Relaxed structures: Pnma CaSnO3(001) on P-4m2 AlInP2(100) [zincblende (110)]

1 cell of CaSnO3(001) on 2 of AlInP2(100), with [100] along [001]; the film is strained by +1.4% and +0.1% in the plane and −0.5% along its normal. The learned potential PET-MAD placed the film on the substrate, for up to three pairs of terminations. DFT then relaxed up to 6 Å on each side of the interface, with the rest of the substrate held and the rest of the film rigid, and the same atoms of each slab alone.

The interface (10 Al, 14 Ca, 10 In, 42 O, 20 P and 14 Sn atoms), relaxed in r2SCAN+rVV10:
110
Lattice="0 5.688 0 -7.9992 0 0 0 0 51.2" pbc="T T F"
P -6.004 3.938 6.768
P -2.005 3.938 6.768
In -4.005 5.266 7.35
In -0.006 5.266 7.35
P -4 1.528 8.906
P 0 1.528 8.906
Al -5.999 2.82 8.857
Al -1.999 2.82 8.857
P -5.998 4.105 10.899
P -1.998 4.105 10.899
In -7.997 5.67 10.946
In -3.997 5.67 10.946
P -4 1.55 12.914
P 0 1.55 12.914
Al -5.999 2.844 12.914
Al -2 2.844 12.914
In -4 0 14.914
In 0 0 14.914
P -5.999 4.138 14.914
P -2 4.138 14.914
P -4 1.55 16.914
P 0 1.55 16.914
Al -5.999 2.844 16.914
Al -2 2.844 16.914
In -4 0 18.913
In 0 0 18.913
P -5.999 4.138 18.913
P -2 4.138 18.913
P -3.984 1.547 20.927
P -0.019 1.547 20.927
Al -6.001 2.805 20.882
Al -2.002 2.859 20.916
P -6.003 4.158 22.805
P -2.003 4.155 22.927
In -7.981 5.648 22.903
In -4.024 5.647 22.903
Al -2.004 2.654 24.756
P -7.905 1.552 24.863
P -4.102 1.55 24.863
Al -6.006 3.391 25.01
O -7.318 4.181 26.046
O -4.694 4.179 26.046
O -2.006 3.181 26.517
Ca -2.007 5.477 26.794
Ca -6.005 0.049 27.05
Sn -7.963 2.654 27.204
Sn -4.049 2.654 27.204
O -6.006 2.253 27.8
O -3.501 0.898 28.182
O -0.513 0.899 28.182
O -3.614 3.705 28.864
O -0.398 3.703 28.865
O -6.006 5.231 29.307
Ca -2.007 2.298 29.824
Sn -3.988 5.453 29.858
Sn -0.025 5.453 29.857
Ca -6.006 2.937 30.013
O -2.006 5.669 30.453
O -7.579 1.46 30.947
O -4.432 1.461 30.946
O -7.575 4.317 31.532
O -4.439 4.315 31.53
O -2.006 2.825 32.054
Ca -6.008 0.07 32.528
Sn -4.006 2.612 32.608
Sn -0.006 2.611 32.608
Ca -2.002 5.153 32.69
O -6.006 2.398 33.162
O -3.576 0.908 33.685
O -0.44 0.909 33.686
O -3.575 3.752 34.271
O -0.436 3.751 34.273
O -6.006 5.246 34.795
Ca -2.002 2.308 35.269
Sn -4.006 5.455 35.349
Sn -0.006 5.456 35.35
Ca -6.007 2.914 35.429
O -2.006 5.667 35.904
O -7.576 1.473 36.425
O -4.435 1.473 36.424
O -7.575 4.317 37.013
O -4.439 4.315 37.012
O -2.006 2.825 37.535
Ca -6.008 0.07 38.009
Sn -4.006 2.612 38.09
Sn -0.006 2.611 38.09
Ca -2.002 5.153 38.171
O -6.006 2.398 38.643
O -3.576 0.908 39.166
O -0.44 0.909 39.168
O -3.562 3.788 39.741
O -0.451 3.79 39.74
O -6.006 5.244 40.3
Ca -2.006 2.343 40.755
Ca -6.004 2.954 40.846
Sn -4.007 5.47 40.856
Sn -0.004 5.47 40.857
O -2.005 0.041 41.43
O -7.657 1.607 41.714
O -4.354 1.606 41.715
O -4.36 4.308 42.548
O -7.652 4.311 42.551
O -2.006 2.972 43.411
Sn -7.928 2.473 43.506
Sn -4.08 2.473 43.507
Ca -2.003 5.373 43.703
Ca -6.004 5.343 43.962
O -6.004 2.935 44.194
O -3.92 0.762 44.45
O -0.086 0.762 44.45

The strained slab of Pnma CaSnO3(001) alone (14 Ca, 42 O and 14 Sn atoms), relaxed in r2SCAN+rVV10:
70
Lattice="0 5.688 0 -7.9992 0 0 0 0 32" pbc="T T F"
O -7.921 4.474 6.907
O -4.092 4.472 6.905
O -2.007 2.327 7.179
Ca -2.007 5.584 7.397
Ca -6.005 5.557 7.646
Sn -3.933 2.772 7.852
Sn -0.082 2.773 7.852
O -6.008 2.281 7.968
O -3.653 0.94 8.806
O -0.366 0.942 8.808
O -3.655 3.646 9.636
O -0.362 3.646 9.636
O -6.008 5.205 9.922
Ca -2.008 2.284 10.501
Sn -4.008 5.463 10.498
Sn -0.009 5.464 10.497
Ca -6.007 2.9 10.593
O -2.008 0.006 11.05
O -7.563 1.457 11.608
O -4.453 1.457 11.607
O -7.578 4.338 12.184
O -4.442 4.337 12.183
O -2.008 2.847 12.707
Ca -6.01 0.092 13.18
Sn -4.008 2.634 13.261
Sn -0.008 2.633 13.261
Ca -2.004 5.175 13.343
O -6.008 2.42 13.814
O -3.578 0.929 14.338
O -0.442 0.931 14.339
O -3.577 3.773 14.923
O -0.438 3.773 14.925
O -6.008 5.268 15.448
Ca -2.004 2.33 15.921
Sn -4.008 5.477 16.002
Sn -0.008 5.477 16.002
Ca -6.01 2.936 16.081
O -2.008 0.001 16.556
O -7.578 1.495 17.078
O -4.438 1.494 17.077
O -7.578 4.338 17.666
O -4.442 4.337 17.664
O -2.008 2.847 18.188
Ca -6.01 0.092 18.662
Sn -4.008 2.634 18.742
Sn -0.008 2.633 18.742
Ca -2.004 5.175 18.824
O -6.008 2.42 19.296
O -3.578 0.929 19.819
O -0.442 0.931 19.82
O -3.565 3.81 20.394
O -0.454 3.812 20.392
O -6.008 5.265 20.952
Ca -2.008 2.365 21.407
Ca -6.006 2.975 21.499
Sn -4.009 5.491 21.508
Sn -0.006 5.492 21.51
O -2.007 0.062 22.083
O -7.659 1.629 22.366
O -4.356 1.627 22.368
O -7.654 4.333 23.204
O -4.362 4.33 23.2
O -2.008 2.994 24.064
Sn -7.93 2.495 24.159
Sn -4.082 2.494 24.16
Ca -2.005 5.395 24.356
Ca -6.006 5.365 24.615
O -6.006 2.957 24.847
O -3.922 0.783 25.102
O -0.088 0.784 25.102

The interface (10 Al, 14 Ca, 10 In, 42 O, 20 P and 14 Sn atoms), relaxed in r2SCAN+rVV10:
110
Lattice="0 5.688 0 -7.9992 0 0 0 0 51.2" pbc="T T F"
P -4.002 1.447 6.617
P -0.003 1.447 6.617
Al -6.002 2.474 7.291
Al -2.002 2.474 7.291
In -7.998 0.021 8.742
In -3.998 0.021 8.742
P -5.999 4.163 8.909
P -2 4.163 8.909
P -7.998 1.526 10.829
P -3.999 1.526 10.829
Al -5.998 2.829 10.886
Al -1.998 2.829 10.886
In -4 0 12.858
In 0 0 12.858
P -5.999 4.138 12.858
P -2 4.138 12.858
P -4 1.55 14.858
P 0 1.55 14.858
Al -5.999 2.844 14.858
Al -2 2.844 14.858
In -4 0 16.858
In 0 0 16.858
P -5.999 4.138 16.858
P -2 4.138 16.858
P -4 1.55 18.858
P 0 1.55 18.858
Al -5.999 2.844 18.858
Al -2 2.844 18.858
In -0.001 5.632 20.822
In -4 0.042 20.881
P -5.969 4.138 20.861
P -2.031 4.138 20.861
P -0.001 1.57 22.744
P -4.001 1.579 22.939
Al -6.03 2.837 22.864
Al -1.971 2.837 22.864
In -4.001 5.362 24.59
In -0.002 0.246 24.836
P -6.13 4.068 24.861
P -1.872 4.068 24.861
O -6.516 1.161 26.251
O -1.486 1.161 26.252
O -4.001 5.678 26.803
Ca -4.002 2.35 26.861
Ca -0.001 2.611 27.178
Sn -6.021 5.271 27.359
Sn -1.981 5.271 27.359
O -0.002 4.844 27.851
O -5.521 3.476 28.259
O -2.482 3.476 28.258
O -5.666 0.573 29.076
O -2.337 0.572 29.077
O -0.002 2.159 29.434
Sn -5.988 2.37 29.983
Sn -2.015 2.37 29.982
Ca -4.002 4.903 29.965
Ca -0.002 5.54 30.125
O -4.001 2.595 30.558
O -6.426 4.062 31.077
O -1.576 4.061 31.078
O -6.435 1.24 31.663
O -1.571 1.242 31.664
O -4.001 5.439 32.186
Ca -0.004 2.684 32.66
Sn -6.001 5.225 32.74
Sn -2.001 5.225 32.74
Ca -3.997 2.078 32.822
O -0.002 5.011 33.294
O -5.571 3.521 33.818
O -2.435 3.522 33.819
O -5.57 0.677 34.403
O -2.431 0.676 34.405
O -0.002 2.171 34.928
Ca -3.997 4.921 35.401
Sn -6.001 2.38 35.481
Sn -2.001 2.381 35.482
Ca -0.003 5.527 35.561
O -4.001 2.592 36.036
O -6.431 4.086 36.557
O -1.572 4.086 36.557
O -6.435 1.24 37.144
O -1.571 1.242 37.145
O -4.001 5.439 37.668
Ca -0.004 2.684 38.141
Sn -6.001 5.225 38.222
Sn -2.001 5.225 38.222
Ca -3.997 2.078 38.304
O -0.002 5.011 38.775
O -5.571 3.521 39.299
O -2.435 3.522 39.3
O -5.558 0.714 39.873
O -2.447 0.716 39.872
O -0.002 2.169 40.432
Ca -4.001 4.956 40.887
Sn -6.002 2.395 40.988
Sn -1.999 2.395 40.99
Ca 0 5.567 40.978
O -4 2.654 41.562
O -6.349 4.219 41.847
O -1.653 4.22 41.846
O -6.355 1.233 42.68
O -1.648 1.237 42.684
O -4.001 5.585 43.543
Sn -6.075 5.086 43.64
Sn -1.924 5.086 43.639
Ca -3.998 2.299 43.836
Ca 0 2.269 44.095
O 0 5.548 44.326
O -5.915 3.375 44.582
O -2.081 3.375 44.582
